Relaxed point defects in XeIF7 (I4/m)

Each is one defect in a periodic cell, named by the atoms that it adds and removes. Nearby atoms may have rearranged, and its site needn't be the most stable one. Unless it was free, the lattice is the bulk crystal's, which may come from another functional.

One interstitial I atom (F56I9Xe8, charge -1), loosely relaxed in r2SCAN+rVV10:
73
Lattice="-7.4675 -7.4675 0 7.4675 -7.4675 0 0 0 10.6399" pbc="T T T"
Xe -0.031 -3.743 0.004
F -1.451 -2.235 0.042
F 0.591 -13.169 0.072
F -6.665 -8.207 0.136
I -3.743 -5.991 0.45
F 3.664 -3.806 1.275
F -3.663 -3.748 1.474
I 0.012 -7.502 2.075
I 7.362 -7.473 2.229
F -1.832 -7.927 2.338
F -0.452 -5.681 2.381
F 0.431 -9.354 2.498
F 5.488 -7.926 2.485
F 1.831 -7.018 2.518
F 0.313 -1.838 2.537
F -0.464 -13.072 2.685
F -5.749 -7.13 2.67
F -1.992 -10.711 2.757
F -4.286 -9.433 2.79
F 3.165 -9.368 2.832
F 4.189 -5.563 2.814
F 1.878 -4.238 2.824
F 2.022 -11.758 2.958
F -1.959 -3.096 3.001
I 3.686 -3.763 3.126
F -3.073 -5.378 3.225
I 3.741 -11.078 3.385
F -0.087 -7.48 3.935
F 7.269 -7.555 4.097
F -2.94 -9.349 5.246
F -1.916 -12.001 5.297
Xe -0.017 -11.174 5.312
F 1.885 -10.337 5.334
F 4.547 -9.316 5.31
Xe -3.76 -7.446 5.343
Xe 3.712 -7.418 5.316
F 2.901 -5.519 5.298
F 1.92 -2.91 5.267
F -4.572 -5.541 5.44
F -1.934 -4.414 5.443
Xe 0 -3.674 5.365
F 0.057 -7.377 6.539
F -7.308 -7.461 6.706
I 3.728 -3.79 7.371
I 3.728 -11.087 7.536
F -4.301 -9.46 7.629
F 3.21 -9.271 7.747
F 1.93 -4.268 7.7
F -1.976 -10.662 7.754
F 4.273 -5.556 7.773
F 1.942 -11.623 7.882
F -3.22 -5.39 7.94
F -1.938 -3.13 7.851
F 0.426 -9.3 7.97
F 5.648 -7.893 8.047
F -0.415 -13.05 8.111
F -1.785 -7.814 8.063
F 1.909 -6.942 8.058
F -0.391 -5.604 8.103
F 0.451 -1.786 8.273
I 0.056 -7.43 8.41
F -5.627 -7.008 8.375
I -0.014 -14.895 8.563
F 3.692 -3.755 9.232
F 3.705 -10.935 9.377
Xe -3.711 -8.59 10.428
F -0.845 -6.782 10.502
Xe -0.041 -11.217 10.634
F -0.712 -9.276 10.58
F 1.827 -8.315 10.572
Xe 3.712 -7.454 10.602
F 5.59 -6.602 10.626
F 1.378 -5.262 10.618

One interstitial I atom (F56I9Xe8, charge +2, atomic moments summing to 0.9 μB), loosely relaxed in r2SCAN+rVV10:
73
Lattice="-7.4675 -7.4675 0 7.4675 -7.4675 0 0 0 10.6399" pbc="T T T"
Xe -0.061 -11.205 0.021
F -0.801 -9.26 0.026
Xe 3.718 -7.446 0.039
F 5.644 -6.696 0.037
F -5.375 -9.298 0.114
Xe -3.645 -8.337 0.06
F 1.815 -8.267 0.079
F 0.83 -5.727 0.061
Xe 0.122 -3.787 0.08
F -0.7 -1.879 0.099
F 3.776 -10.669 1.201
F 3.744 -3.782 1.284
F -3.145 -5.31 2.245
I 0.065 -7.489 2.266
I -7.407 -7.42 2.264
F -5.552 -6.963 2.262
F -0.375 -13.062 2.505
F -1.78 -7.934 2.478
F 0.522 -9.302 2.572
F -0.436 -5.676 2.593
F 2.083 -11.522 2.667
F 1.858 -7.025 2.683
F -1.807 -3.136 2.679
F 0.539 -1.745 2.67
F -1.931 -10.747 2.797
F -4.187 -9.405 2.813
F 4.212 -5.583 2.826
F 1.916 -4.221 2.783
F 5.773 -7.842 2.857
F 3.421 -9.264 3.041
I -3.595 -3.619 3.034
I 3.738 -3.766 3.132
F -0.032 -7.518 4.101
F -7.133 -7.273 4.076
F -4.341 -5.419 5.11
Xe -3.659 -7.43 5.237
F 2.669 -5.616 5.231
F -1.838 -4.421 5.233
Xe -0.2 -11.366 5.33
F 2.441 -10.261 5.3
Xe 0.123 -3.655 5.285
F 2.01 -2.895 5.329
F -2.437 -12.052 5.35
F -2.93 -9.321 5.361
Xe 3.696 -7.304 5.388
F 4.737 -9.326 5.628
I 3.688 -10.878 6.643
F -7.418 -7.468 6.631
F 0.005 -7.446 6.601
F 2.198 -11.718 7.378
F 3.046 -9.406 7.509
I 3.68 -3.745 7.563
F 1.851 -4.236 7.811
F -4.284 -9.396 7.873
F 4.138 -5.562 7.884
F -2 -10.744 7.981
F 5.561 -7.925 7.997
F -2.439 -3.26 8
F 0.476 -9.307 8.101
F -1.812 -7.995 8.089
F 1.807 -7.022 8.133
F 0.31 -1.872 8.132
F -0.486 -13.148 8.158
F -0.551 -5.683 8.179
F -5.716 -7.1 8.34
I -0.006 -7.505 8.439
I 7.361 -7.51 8.464
F -3.383 -5.716 8.465
F 3.599 -3.772 9.408
F 2.966 -11.082 9.578
I -3.372 -5.003 10.199
F 0.738 -13.116 10.635
F -2.051 -6.743 10.552

One interstitial I atom (F56I9Xe8, charge +4, atomic moments summing to 0.8 μB), loosely relaxed in r2SCAN+rVV10:
73
Lattice="-7.4675 -7.4675 0 7.4675 -7.4675 0 0 0 10.6399" pbc="T T T"
F 0.91 -12.991 0.024
Xe 3.693 -7.339 0.046
F -2.141 -6.681 0.006
F 5.632 -6.615 0.023
F -5.374 -9.495 0.089
Xe -3.698 -8.463 0.081
F 1.788 -8.162 0.089
F 0.628 -5.695 0.081
Xe -0.114 -3.787 0.092
F -0.894 -1.879 0.098
F 3.946 -10.556 1.117
F -3.617 -11.23 1.307
F -5.517 -6.925 2.149
F -3.101 -5.205 2.181
I 0.08 -14.808 2.279
I 0.044 -7.444 2.308
F 2.133 -11.43 2.437
F -1.804 -7.91 2.488
F -0.301 -12.974 2.594
F 0.514 -9.266 2.579
F 0.559 -1.682 2.573
F 1.829 -6.965 2.724
F -0.467 -5.641 2.674
F -4.176 -9.401 2.848
F 1.956 -4.183 2.752
F -1.788 -3.021 2.763
F -1.895 -10.714 2.902
F 4.241 -5.563 2.866
I 3.877 -10.956 2.954
F 3.376 -9.166 2.957
F 5.834 -7.754 2.964
I -3.714 -11.218 3.147
F -0.063 -7.524 4.138
F -6.976 -7.241 4.065
F -4.292 -5.418 5.101
F 2.015 -10.369 5.243
Xe -3.558 -7.448 5.247
F -1.896 -12.068 5.32
Xe -0.1 -11.243 5.293
F 2.83 -5.457 5.341
F -1.9 -4.336 5.288
Xe 0.102 -3.595 5.325
F -2.873 -9.338 5.384
F 4.552 -9.315 5.432
Xe 3.643 -7.268 5.375
F 1.998 -2.889 5.357
I 3.618 -10.96 6.483
F -7.279 -7.553 6.65
F -0.044 -7.468 6.589
F 2.295 -11.913 7.353
F 3.04 -9.529 7.461
I 3.707 -3.763 7.595
F -1.935 -10.758 7.83
F 5.542 -8 7.821
F -2.585 -3.658 7.85
F -4.237 -9.42 7.907
F 4.19 -5.58 7.862
F 1.914 -4.216 7.996
F -0.451 -13.195 8.081
F 0.487 -9.315 8.074
F 1.797 -7.009 8.079
F -1.823 -8.004 8.151
F -0.585 -5.697 8.163
F 0.242 -1.944 8.198
I 7.293 -7.571 8.448
I -0.003 -7.509 8.422
F -5.767 -7.232 8.566
F -3.541 -5.932 8.663
F -3.661 -11.25 9.433
F 2.89 -11.247 9.626
I -3.529 -5.17 10.335
Xe -0.063 -11.154 10.625
F -0.904 -9.268 10.609

One interstitial F atom (F57I8Xe8, charge +1), loosely relaxed in r2SCAN+rVV10:
73
Lattice="-7.4675 -7.4675 0 7.4675 -7.4675 0 0 0 10.6399" pbc="T T T"
F 0.779 -13.111 0.023
Xe -0.037 -11.182 0.081
F -0.805 -9.269 0.107
F -3.362 -7.882 1.019
F -3.812 -11.121 1.282
F -3.701 -3.821 1.278
I -0.003 -0.026 2.228
I 0.055 -7.483 2.345
F 1.886 -6.993 2.4
F 5.65 -7.974 2.513
F -5.655 -7.031 2.537
F 0.474 -1.848 2.462
F -0.474 -13.162 2.606
F 0.565 -9.284 2.644
F -0.425 -5.671 2.642
F 4.201 -5.551 2.66
F 1.945 -11.724 2.805
F -1.943 -10.729 2.768
F 3.293 -9.449 2.762
F -3.242 -5.603 2.82
F 1.901 -4.228 2.841
F -1.901 -3.313 2.809
F -4.239 -9.412 2.932
F -1.669 -7.969 2.948
I -3.71 -3.788 3.13
I 3.721 -3.764 3.121
F 0 -0.101 4.067
F 0.33 -7.403 4.161
F 2.928 -5.587 5.232
F -1.921 -12.023 5.276
Xe -0.005 -11.25 5.313
Xe 3.693 -7.503 5.28
F 1.934 -10.488 5.397
F -2.96 -9.404 5.397
F 4.477 -9.435 5.359
Xe -3.744 -7.497 5.367
F -4.522 -5.568 5.407
F -1.959 -4.549 5.403
Xe -0.036 -3.766 5.364
F 1.873 -2.97 5.398
F 0.097 -14.754 6.647
F -0.103 -7.627 6.595
I 3.637 -11.2 7.525
I 3.688 -3.733 7.532
F 3.182 -9.405 7.744
F 1.826 -11.661 7.842
F -1.959 -10.734 7.792
F 4.161 -5.551 7.803
F -4.247 -9.38 7.909
F 1.89 -4.211 7.935
F -2.032 -3.275 7.918
F 5.616 -7.938 7.986
F 1.793 -7.033 7.997
F -0.498 -5.714 7.992
F -3.416 -5.636 8.035
F 0.425 -1.738 8.047
F -0.596 -13.093 8.211
F 0.473 -9.32 8.193
F -1.833 -7.994 8.244
F -5.619 -6.885 8.293
I 0.01 -7.497 8.423
I 7.347 -7.437 8.463
F -3.708 -11.222 9.373
F 3.581 -11.144 9.373
Xe -3.951 -7.037 10.011
F -2.172 -6.17 10.301
F -5.538 -8.214 10.458
F 5.661 -6.752 10.549
F 1.798 -8.26 10.585
Xe 3.712 -7.485 10.581
F 0.659 -5.693 10.635
Xe 0.023 -3.728 10.617
F -0.697 -1.774 10.555

One interstitial F atom (F57I8Xe8, charge -1), loosely relaxed in r2SCAN+rVV10:
73
Lattice="-7.4675 -7.4675 0 7.4675 -7.4675 0 0 0 10.6399" pbc="T T T"
F -2.56 -5.465 0.028
F 3.706 -3.712 1.317
F 3.6 -11.101 1.372
I 0.027 -7.512 2.101
F -1.838 -7.886 2.232
I 7.414 -7.516 2.194
F -0.427 -5.678 2.337
F -0.534 -13.166 2.489
F 5.591 -7.982 2.472
F 0.392 -9.38 2.561
F -5.733 -7.023 2.605
F 1.839 -7.008 2.628
F 0.425 -1.846 2.583
F -1.948 -10.711 2.839
F -3.302 -5.5 2.844
F 4.197 -5.526 2.831
F 1.899 -4.194 2.843
F -1.988 -3.243 2.849
F 1.87 -11.705 2.917
F -4.23 -9.371 2.853
F 3.183 -9.354 2.94
I 3.673 -11.171 3.207
I 3.709 -3.719 3.16
F -0.183 -7.458 3.955
F 7.334 -7.487 4.041
F -1.938 -12.011 5.343
Xe -0.036 -11.182 5.34
Xe 3.718 -7.447 5.35
F 2.916 -5.541 5.337
Xe -0.025 -3.78 5.348
F 1.873 -2.949 5.345
F 1.878 -10.391 5.372
F -2.909 -9.366 5.35
F 4.535 -9.358 5.371
Xe -3.698 -7.451 5.354
F -4.526 -5.553 5.365
F -1.942 -4.562 5.369
F 7.32 -7.484 6.541
F -0.177 -7.42 6.546
I 3.72 -3.722 7.534
I 3.667 -11.157 7.552
F 1.864 -11.689 7.847
F 3.188 -9.339 7.834
F -1.937 -10.717 7.851
F -4.223 -9.378 7.853
F 0.378 -9.358 7.914
F -5.726 -7.019 7.944
F 1.837 -6.99 7.894
F -3.316 -5.49 7.896
F 4.205 -5.528 7.864
F 1.911 -4.194 7.852
F -1.995 -3.242 7.926
F 0.43 -1.84 7.983
F -0.525 -13.163 8.094
F 5.602 -7.972 8.136
F -0.43 -5.66 8.166
F -1.845 -7.865 8.254
I 0.019 -7.498 8.401
I -0.04 -0.043 8.386
F -3.744 -11.187 9.376
F 3.59 -11.1 9.388
F 0.657 -13.267 10.625
Xe -0.128 -11.324 10.626
F -0.896 -9.448 10.596
F 1.835 -8.385 10.579
F -5.597 -8.274 10.6
Xe 3.716 -7.539 10.606
F -0.632 -6.953 10.56
Xe -3.973 -6.9 10.629
F 5.612 -6.705 10.621
F 1.481 -5.324 10.601
Xe 0.315 -3.652 10.606
F -0.784 -1.851 10.607

One interstitial F atom (F57I8Xe8, charge -3), loosely relaxed in r2SCAN+rVV10:
73
Lattice="-7.4675 -7.4675 0 7.4675 -7.4675 0 0 0 10.6399" pbc="T T T"
F 0.83 -5.642 0.03
Xe 0.079 -3.698 0.046
F 1.888 -8.255 0.098
Xe 3.816 -7.433 0.078
F -1.78 -6.779 0.099
F -0.701 -1.8 0.059
F -0.721 -9.319 0.189
Xe -3.634 -7.774 0.242
F 5.682 -6.59 0.16
F 1.021 -13.065 0.346
Xe 0.156 -11.22 0.262
F -5.39 -8.77 0.505
F -3.659 -11.186 1.362
F -3.778 -3.783 1.36
I -7.391 -7.519 2.313
I 0.073 -7.491 2.265
F 0.613 -9.269 2.618
F -1.703 -8.039 2.643
F 5.722 -7.989 2.559
F 1.876 -6.986 2.567
F -0.453 -5.686 2.556
F -0.446 -13.197 2.657
F -5.599 -7.015 2.689
F -1.816 -3.305 2.737
F 0.516 -1.869 2.659
F -3.224 -5.667 2.777
F 4.212 -5.588 2.839
F 1.917 -4.282 2.79
F -1.877 -10.835 2.944
F 3.366 -9.453 2.899
F -4.103 -9.349 2.913
F 1.987 -11.69 3.011
I -3.642 -3.806 3.23
I 3.758 -3.781 3.241
F 0.086 -7.44 4.108
F 0.037 -0.074 4.149
F -1.834 -4.739 5.233
F 5.169 -8.958 5.26
F -4.321 -5.585 5.315
F 4.443 -4.583 5.292
Xe 0.04 -3.87 5.257
F 1.914 -3.001 5.259
F 3.114 -10.54 5.35
F -2.939 -9.461 5.429
Xe 3.672 -7.55 5.392
Xe -3.638 -7.525 5.368
Xe 0.012 -10.984 5.493
F 2.192 -6.088 5.451
F 6.358 -6.688 6.419
F -0.041 -7.567 6.765
F -6.256 -6.508 6.777
F 0.302 -1.382 6.899
I 3.583 -3.732 7.506
I -3.672 -3.847 7.572
F -1.8 -3.341 7.711
F 1.717 -4.174 7.834
I -0.107 -14.707 7.915
F -2.089 -10.768 7.905
F 3.324 -9.504 7.856
F -4.325 -9.352 7.853
F 4.023 -5.539 7.894
F -3.273 -5.703 8.023
F 2.014 -11.683 8.105
F 1.783 -7.036 8.25
F -0.531 -5.736 8.243
F 0.511 -9.329 8.331
F -1.809 -8.074 8.295
F 5.463 -7.97 8.344
F -0.42 -12.868 8.478
I -0.014 -7.531 8.609
F -5.855 -7.375 9.033
F -3.466 -3.731 9.421
F 3.514 -3.717 9.373

One interstitial F atom (F57I8Xe8, charge -2, atomic moments summing to 0.9 μB), loosely relaxed in r2SCAN+rVV10:
73
Lattice="-7.4675 -7.4675 0 7.4675 -7.4675 0 0 0 10.6399" pbc="T T T"
F 1.884 -8.264 0.102
Xe 3.81 -7.442 0.112
F -1.78 -6.781 0.064
F -0.748 -1.822 0.057
Xe 0.068 -11.228 0.246
F -0.743 -9.3 0.166
Xe -3.621 -7.806 0.193
F 5.694 -6.636 0.215
F 0.917 -13.082 0.318
F -5.345 -8.855 0.458
F -3.566 -11.283 1.395
F 3.662 -11.149 1.357
I 0.055 -7.468 2.259
I 0.086 -0.099 2.306
F -0.453 -5.652 2.521
F 0.549 -9.258 2.643
F 5.743 -8.037 2.633
F -5.572 -7.082 2.633
F 1.864 -6.975 2.556
F 0.526 -1.929 2.586
F -0.411 -13.249 2.705
F -1.732 -7.962 2.668
F -3.261 -5.551 2.772
F 1.995 -4.281 2.778
F -1.917 -3.279 2.784
F 1.929 -11.695 2.909
F -4.088 -9.449 2.904
F 3.279 -9.389 2.923
F 4.275 -5.641 2.927
F -1.844 -10.814 2.967
I -3.73 -3.749 3.212
I 3.808 -3.823 3.255
F 0.088 -7.387 4.105
F 0.118 -0.167 4.146
F -1.88 -4.664 5.232
F -4.37 -5.528 5.265
Xe 0.026 -3.85 5.252
F 1.933 -3.053 5.265
F -2.512 -11.936 5.405
F 2.392 -10.491 5.429
F -2.911 -9.386 5.428
F 4.734 -9.29 5.408
Xe -3.67 -7.469 5.361
Xe 3.611 -7.543 5.435
F 2.535 -5.778 5.408
Xe 0.008 -11.197 5.485
F 6.402 -6.841 6.404
F 0.059 -7.558 6.713
F -6.251 -6.559 6.796
F 0.353 -1.452 6.999
I 3.656 -3.729 7.531
I -3.682 -3.756 7.565
F -1.819 -3.313 7.769
F -2.022 -10.717 7.918
F -4.278 -9.366 7.868
F 3.293 -9.431 7.924
F -3.25 -5.595 7.91
F 4.115 -5.533 7.91
F 1.807 -4.176 7.871
I -0.087 -14.753 7.954
F 2.018 -11.672 8.059
F -1.786 -8.011 8.187
F -0.487 -5.721 8.173
F 0.506 -9.329 8.295
F 1.819 -7.018 8.253
F -0.438 -12.894 8.404
F 5.468 -7.978 8.359
I 0.012 -7.515 8.561
F -5.817 -7.352 9.049
F -3.51 -3.727 9.414
F 3.611 -3.715 9.393
F 0.801 -5.653 10.633
Xe 0.014 -3.724 10.631

Xe in place of one I atom (F56I7Xe9, charge +1), loosely relaxed in r2SCAN+rVV10:
72
Lattice="-7.4675 -7.4675 0 7.4675 -7.4675 0 0 0 10.6399" pbc="T T T"
F 0.728 -13.197 0.094
F -5.733 -8.184 0.09
F 5.74 -6.737 0.093
F -0.717 -1.721 0.09
F 3.733 -3.735 1.35
F -3.731 -3.736 1.35
Xe 0 -14.93 1.988
I 0 -7.464 2.145
F -0.609 -13.113 2.373
F 5.652 -8.071 2.374
F -5.653 -6.851 2.374
F 0.611 -1.808 2.375
F 0.483 -9.278 2.453
F -1.812 -7.949 2.453
F 1.814 -6.984 2.455
F -0.482 -5.653 2.456
F 1.913 -11.655 2.863
F -1.914 -10.752 2.857
F -4.191 -9.379 2.861
F 3.288 -9.382 2.856
F -3.286 -5.554 2.86
F 4.191 -5.554 2.865
F 1.913 -4.178 2.858
F -1.911 -3.274 2.866
I -3.732 -3.734 3.195
I 3.733 -3.732 3.194
F -0.001 -14.928 3.937
F 0.002 -7.467 3.985
F -1.913 -11.998 5.353
Xe -0.006 -11.182 5.359
F 1.909 -10.393 5.359
F -2.935 -9.388 5.365
F 4.515 -9.386 5.368
Xe -3.715 -7.471 5.355
Xe 3.703 -7.477 5.357
F -4.542 -5.566 5.362
F 2.913 -5.563 5.369
F -1.92 -4.558 5.371
Xe -0.004 -3.775 5.371
F 1.904 -2.957 5.377
F 0.004 -7.463 6.509
F -0.001 -0.004 6.51
I -3.727 -11.207 7.594
I -3.739 -3.74 7.589
F 1.917 -11.679 7.919
F -1.915 -10.736 7.916
F -4.2 -9.395 7.926
F 3.263 -9.395 7.923
F -3.269 -5.552 7.917
F 4.211 -5.552 7.924
F 1.929 -4.205 7.932
F -1.927 -3.267 7.922
F -0.454 -13.121 8.047
F 0.475 -9.28 8.031
F -1.81 -7.938 8.032
F -5.65 -7.015 8.046
F 1.816 -6.994 8.038
F -0.47 -5.653 8.039
F 5.652 -7.926 8.055
F 0.457 -1.818 8.053
I 0.002 -7.468 8.349
I 0.001 -0.001 8.354
F -3.723 -11.206 9.44
F -3.738 -3.742 9.436
Xe -0.021 -11.218 10.62
F -0.763 -9.313 10.556
F 1.857 -8.228 10.557
Xe 3.763 -7.497 10.638
Xe -3.759 -7.424 10.63
F -1.848 -6.698 10.555
F 0.773 -5.605 10.566
Xe 0.037 -3.701 10.63

Xe in place of one I atom (F56I7Xe9, charge -1), loosely relaxed in r2SCAN+rVV10:
72
Lattice="-7.4675 -7.4675 0 7.4675 -7.4675 0 0 0 10.6399" pbc="T T T"
F 0.769 -13.078 -0.001
Xe -0.049 -11.185 0.02
F -0.841 -9.267 0.022
F 1.797 -8.273 0.009
Xe 3.703 -7.435 0.02
F 5.609 -6.654 0.032
F 3.423 -11.228 1.26
F 3.662 -3.697 1.389
I -0.054 -7.424 2.124
F 0.502 -1.953 2.204
F -1.87 -7.897 2.409
Xe -7.449 -7.484 2.429
F -5.505 -6.986 2.353
F -0.524 -5.598 2.366
F 0.423 -9.216 2.54
F 1.75 -6.95 2.485
F -2.06 -3.27 2.544
F -0.5 -13.022 2.675
F 5.55 -8.019 2.662
F -3.312 -5.556 2.674
F -1.877 -10.726 2.805
F 3.143 -9.429 2.83
F 4.154 -5.611 2.817
F 1.83 -11.731 2.973
F -4.162 -9.392 2.983
F 1.922 -4.163 3.005
I 3.662 -11.24 3.092
I -3.705 -11.219 3.249
F -0.116 -7.349 3.966
F 1.053 -1.437 4.873
Xe -0.21 -3.027 5.109
F -1.731 -4.488 5.234
F 4.371 -9.495 5.335
F -2.343 -9.118 5.306
Xe -3.393 -7.373 5.283
F -4.411 -5.526 5.291
F -1.912 -12.048 5.431
Xe 3.549 -7.567 5.354
F 2.803 -5.675 5.397
F 2.849 -3.154 5.409
Xe -0.029 -11.206 5.459
F 1.87 -10.382 5.451
F 7.237 -7.24 6.546
F 0.07 -7.566 6.569
I -3.716 -3.751 7.546
I 3.667 -3.709 7.528
F 1.816 -4.113 7.732
F -4.241 -9.331 7.75
F -1.902 -3.261 7.826
F 1.95 -11.679 7.938
F 3.278 -9.416 7.909
F -3.237 -5.564 7.869
F 0.402 -1.674 7.909
F -1.98 -10.682 8.033
F -5.77 -6.883 7.965
F -0.459 -5.693 8.002
F 4.065 -5.556 8.02
F -1.788 -7.956 8.052
F 5.569 -7.891 8.136
F 1.827 -7.012 8.111
F -0.579 -13.018 8.184
F 0.5 -9.307 8.172
I -0.086 -14.844 8.389
I 0.014 -7.481 8.414
F -3.654 -3.758 9.392
F 3.492 -3.612 9.388
F -5.67 -8.287 10.41
F -0.848 -1.846 10.407
Xe -3.767 -7.504 10.48
F -1.86 -6.675 10.533
F 0.81 -5.64 10.522
Xe 0.006 -3.722 10.45

Xe in place of one I atom (F56I7Xe9, charge -2, atomic moments summing to 0.9 μB), loosely relaxed in r2SCAN+rVV10:
72
Lattice="-7.4675 -7.4675 0 7.4675 -7.4675 0 0 0 10.6399" pbc="T T T"
F 0.811 -13.056 0.004
Xe -0.027 -11.171 0.01
F -0.843 -9.262 0.013
F 1.809 -8.267 0.014
Xe 3.709 -7.418 0.02
F 5.605 -6.618 0.017
F 3.469 -11.165 1.337
F 3.663 -3.773 1.413
I -0.049 -7.419 2.118
F 0.495 -1.949 2.203
F -1.866 -7.898 2.397
Xe -7.454 -7.47 2.399
F -5.503 -6.981 2.365
F -0.527 -5.595 2.366
F 0.432 -9.212 2.504
F 5.534 -7.996 2.53
F 1.752 -6.941 2.477
F -0.514 -13.003 2.566
F -2.045 -3.231 2.636
F -3.311 -5.532 2.742
F -1.89 -10.748 2.809
F 3.149 -9.393 2.924
F 4.134 -5.636 2.896
F 1.846 -11.714 2.973
F -4.156 -9.397 2.95
F 1.905 -4.171 3.015
I 3.657 -11.206 3.19
I 3.758 -3.764 3.289
F -0.109 -7.359 3.957
F 0.988 -1.389 4.846
Xe -0.167 -3.06 5.108
F -2.339 -9.172 5.309
Xe -3.407 -7.439 5.299
F -4.439 -5.624 5.286
F -1.658 -4.523 5.267
F -2.368 -12.097 5.416
Xe -0.041 -11.28 5.428
F 2.427 -10.522 5.412
F 4.688 -9.236 5.357
Xe 3.556 -7.494 5.391
F 2.48 -5.766 5.403
F 2.771 -3.098 5.382
F 0.06 -7.548 6.58
F 7.228 -7.245 6.591
I -3.718 -3.727 7.473
I 3.666 -3.728 7.462
F -4.223 -9.335 7.729
F 1.797 -4.12 7.678
F 3.275 -9.392 7.845
F -3.261 -5.561 7.846
F -1.884 -3.239 7.804
F 1.959 -11.657 7.885
F 4.046 -5.58 7.94
F 0.417 -1.681 7.944
F -1.996 -10.722 8.012
F -5.774 -6.877 8.001
F -0.485 -5.693 8.027
F -1.799 -7.973 8.061
F 1.812 -7.002 8.142
F 0.501 -9.298 8.18
F 5.569 -7.902 8.186
F -0.593 -13.033 8.259
I 0 -7.483 8.42
I 7.381 -7.385 8.423
F -3.665 -3.718 9.338
F 3.48 -3.665 9.335
F -5.656 -8.293 10.43
F -0.851 -1.855 10.418
Xe -3.758 -7.499 10.483
F -1.855 -6.659 10.529
F 0.815 -5.642 10.528
Xe 0.012 -3.727 10.461

Xe in place of one F atom (F55I8Xe9, charge +1), loosely relaxed in r2SCAN+rVV10:
72
Lattice="-7.4675 -7.4675 0 7.4675 -7.4675 0 0 0 10.6399" pbc="T T T"
Xe 1.784 -12.987 0.006
Xe 3.734 -7.469 0.004
F -3.674 -11.211 1.306
F 3.721 -10.98 1.354
I -0.004 -7.377 2.207
I -0.085 -0.156 2.259
F -0.45 -13.221 2.392
F 0.456 -9.21 2.453
F 5.555 -7.999 2.536
F 1.817 -6.926 2.477
F -1.809 -7.87 2.566
F -5.723 -7.191 2.602
F -0.485 -5.579 2.571
F -3.336 -5.463 2.706
F 0.358 -1.942 2.682
F 1.896 -11.604 2.828
F -1.887 -10.712 2.832
F -4.192 -9.401 2.811
F 4.259 -5.546 2.844
F 1.966 -4.216 2.804
F -1.944 -3.218 2.895
F 3.208 -9.326 2.979
I -3.701 -11.207 3.158
I 3.712 -11.139 3.204
F 0.054 -7.423 4.042
F 7.321 -7.477 4.082
F -1.91 -12.001 5.335
Xe -0.004 -11.197 5.346
F 1.915 -10.403 5.35
F -2.931 -9.37 5.327
Xe -3.73 -7.459 5.317
Xe 3.744 -7.446 5.341
F -4.533 -5.545 5.338
F -1.912 -4.57 5.349
Xe 0.012 -3.789 5.337
F 4.543 -9.366 5.359
F 2.939 -5.54 5.351
F 1.921 -2.98 5.355
F 7.295 -7.518 6.498
F 0.088 -7.373 6.52
I -3.702 -11.214 7.537
I 3.729 -11.128 7.517
F -1.884 -10.711 7.825
F 3.225 -9.319 7.77
F -1.928 -3.217 7.834
F 1.909 -11.592 7.876
F -4.184 -9.403 7.865
F -1.8 -7.848 7.946
F -5.724 -7.172 7.935
F 4.262 -5.547 7.871
F 1.975 -4.211 7.942
F 0.372 -1.937 7.931
F -0.474 -5.563 8.023
F -3.335 -5.458 8.006
F -0.447 -13.218 8.144
F 0.458 -9.196 8.074
F 5.563 -7.996 8.091
F 1.824 -6.919 8.123
I -0.073 -0.146 8.324
I -0.002 -7.369 8.355
F -3.633 -11.193 9.388
F 3.732 -10.986 9.369
Xe -0.106 -10.881 10.588
F -1.199 -9.16 10.562
F -5.482 -8.814 10.595
F 1.795 -8.208 10.618
Xe -3.616 -7.952 10.607
F -1.919 -6.768 10.601
F 5.689 -6.754 10.63
F 0.697 -5.691 10.629
Xe -0.047 -3.765 10.636
F -0.789 -1.828 10.632

Xe in place of one F atom (F55I8Xe9, charge +3), loosely relaxed in r2SCAN+rVV10:
72
Lattice="-7.4675 -7.4675 0 7.4675 -7.4675 0 0 0 10.6399" pbc="T T T"
Xe -0.034 -11.097 0.045
F -0.797 -9.206 0.055
F 1.733 -8.258 0.105
Xe 3.625 -7.5 0.162
F 5.566 -6.677 0.215
F 3.876 -11.051 1.228
F -3.643 -11.285 1.258
I -7.377 -7.486 1.459
F 0.779 -1.66 2.035
F -5.693 -6.97 2.084
I -0.039 -7.481 2.234
F -1.866 -7.957 2.407
F -0.336 -13.447 2.479
F 6.148 -8.122 2.501
F -0.528 -5.659 2.459
F 1.941 -11.598 2.623
F -3.299 -5.517 2.629
F 0.416 -9.267 2.669
F 1.741 -7.006 2.69
F 4.228 -5.728 2.724
F 1.98 -4.256 2.738
F -1.824 -10.951 2.801
F 3.335 -9.341 2.819
F -4.047 -9.514 2.916
F -1.876 -3.288 2.934
I 3.744 -11.183 3.049
I 3.815 -3.903 3.089
F -0.203 -7.411 4.072
Xe -6.271 -8.029 4.921
F -2.33 -9.145 5.242
Xe -3.115 -7.28 5.245
F -4.162 -5.507 5.215
F -1.725 -4.85 5.328
Xe 0.197 -4.159 5.339
F -2.003 -11.908 5.438
Xe -0.077 -11.17 5.412
F 1.878 -10.511 5.362
F 4.428 -9.597 5.403
Xe 3.651 -7.669 5.401
F 2.97 -5.741 5.418
F 2.126 -3.379 5.362
F 0.121 -7.461 6.544
F 6.683 -7.092 6.594
F -4.273 -9.255 7.511
I 3.66 -11.23 7.617
I -3.823 -11.099 7.701
F -6.104 -6.82 7.781
F 0.078 -1.583 7.783
F -3.367 -5.606 7.851
F -1.977 -3.333 7.864
F 1.844 -11.674 7.958
F -2.023 -10.601 8.008
F 3.213 -9.435 8.005
F -1.774 -7.896 7.982
F -0.44 -5.649 8.026
F 1.807 -4.001 8.005
F 0.461 -9.275 8.105
F 1.852 -6.996 8.151
F -0.798 -12.944 8.323
F 5.29 -7.814 8.353
I 0.027 -7.453 8.386
I 7.115 -7.312 8.389
F 4.003 -5.33 8.442
F -3.746 -3.834 9.448
F -3.939 -10.637 9.471
F -5.724 -8.148 10.321
Xe -3.744 -7.41 10.422
F -1.84 -6.685 10.498
F 0.723 -13.064 10.621
F 0.707 -5.656 10.567
Xe -0.082 -3.77 10.554
F -0.856 -1.804 10.559
